Relaxed structures from a DFT study of a neutral Ca atom on Ga's site in clean GaN(0001)-2×2 with Ga adatoms

They can include metastable forms and reference structures, such as a clean host or a free molecule. Learned potentials proposed many of the starting structures, and made any amorphous part.

A slab (B3CaF9Ga62H9N60, net moment 1 μB), relaxed in r2SCAN+rVV10 with the first 45 atoms held:
144
Lattice="11.0051 0 0 -5.5026 9.5307 0 0 0 27.5" pbc="T T F"
F 0.544 0.077 6
F 2.546 1.078 6
F 7.915 2.021 6
F 6.047 3.254 6
F 8.049 4.255 6
F 2.412 5.198 6
F 0.545 6.431 6
F 2.546 7.432 6
F -3.091 8.375 6
B 1.834 0 6.457
B 7.337 3.177 6.457
B 1.834 6.354 6.457
H 7.337 0 6.987
H -0.917 1.588 6.987
H 4.586 1.588 6.987
H 1.834 3.177 6.987
H -0.917 4.765 6.987
H 4.585 4.765 6.987
H -3.668 6.354 6.987
H -0.917 7.942 6.987
H 4.585 7.942 6.987
N 1.834 0 7.997
N 7.337 0 7.997
N -0.917 1.588 7.997
N 4.586 1.588 7.997
N 1.834 3.177 7.997
N 7.337 3.177 7.997
N -0.917 4.765 7.997
N 4.585 4.765 7.997
N -3.668 6.354 7.997
N 1.834 6.354 7.997
N -0.917 7.942 7.997
N 4.585 7.942 7.997
Ga 3.668 0 8.635
Ga 9.171 0 8.635
Ga 0.917 1.588 8.635
Ga 6.42 1.588 8.635
Ga -1.834 3.177 8.635
Ga 3.668 3.177 8.635
Ga 0.917 4.765 8.635
Ga 6.42 4.765 8.635
Ga -1.834 6.354 8.635
Ga 3.668 6.354 8.635
Ga -4.585 7.942 8.635
Ga 0.917 7.942 8.635
N 3.69 0 10.572
N 0.913 1.594 10.59
N 6.419 1.583 10.588
N -1.836 3.188 10.572
N 3.682 3.178 10.564
N 0.908 4.772 10.571
N 6.417 4.77 10.579
N -1.835 6.357 10.577
N 3.674 6.351 10.586
N 0.914 7.948 10.579
N 6.41 7.924 10.57
N 3.66 9.52 10.564
Ga 4.584 1.588 11.229
Ga 10.07 1.59 11.229
Ga 1.841 3.192 11.228
Ga 7.334 3.18 11.216
Ga -0.915 4.762 11.227
Ga 4.59 4.767 11.231
Ga 1.832 6.357 11.214
Ga 7.334 6.351 11.23
Ga -0.912 7.943 11.231
Ga 4.587 7.944 11.227
Ga -3.659 9.515 11.211
Ga 1.83 9.528 11.233
N 9.895 1.587 13.114
N 1.93 3.341 13.114
N -3.574 9.366 13.102
N 4.577 1.59 13.19
N 7.295 3.19 13.18
N -0.914 4.759 13.182
N 4.618 4.794 13.185
N 7.347 6.313 13.182
N 1.843 6.395 13.174
N -0.885 7.912 13.184
N 4.589 7.952 13.182
N 1.793 9.518 13.189
Ga 9.135 0.006 13.793
Ga 6.413 1.59 13.804
Ga 3.68 3.215 13.79
Ga 9.134 3.171 13.788
Ga 0.941 4.795 13.788
Ga 6.422 4.767 13.832
Ga -1.83 6.345 13.803
Ga 3.671 6.363 13.799
Ga -4.562 7.916 13.787
Ga 0.919 7.938 13.833
Ga -1.825 9.493 13.784
Ca 0.916 1.585 14.031
N 9.169 0.008 15.765
N 6.416 1.589 15.782
N 3.66 3.187 15.767
N 9.169 3.17 15.762
N 0.923 4.762 15.759
N 6.423 4.772 15.824
N -1.833 6.352 15.759
N 3.669 6.357 15.757
N -4.58 7.949 15.759
N 0.921 7.937 15.825
N -1.843 9.522 15.763
Ga 7.353 0.011 16.4
N 0.915 1.589 16.369
Ga 4.562 1.588 16.37
Ga 7.354 3.167 16.4
Ga -0.913 4.761 16.405
Ga 4.563 4.778 16.402
Ga 1.854 6.324 16.413
Ga -3.649 6.385 16.411
Ga -0.94 7.932 16.402
Ga 4.589 7.948 16.405
Ga 9.975 1.59 16.53
Ga 1.88 3.273 16.52
Ga -3.621 9.436 16.522
N 4.553 1.589 18.302
N -0.911 4.749 18.292
N 4.591 7.96 18.292
N 7.345 0.013 18.416
N 7.346 3.167 18.414
N 4.575 4.784 18.389
N 1.856 6.32 18.396
N -3.647 6.39 18.395
N -0.928 7.926 18.389
Ga 0.914 1.589 18.497
N 9.995 1.59 18.505
N 1.886 3.254 18.51
N -3.617 9.455 18.509
Ga 6.43 4.793 18.7
Ga 0.927 7.917 18.7
Ga 6.385 1.591 18.934
Ga 3.711 3.214 19.13
Ga -1.824 6.326 19.146
Ga 3.678 6.384 19.149
Ga -1.795 9.492 19.142
Ga -1.819 3.212 19.216
Ga 0.884 4.786 19.201
Ga 6.387 7.924 19.199
Ga 3.684 9.498 19.216
Ga 4.459 1.59 20.834
Ga -0.937 4.822 20.841
Ga 4.568 7.889 20.841
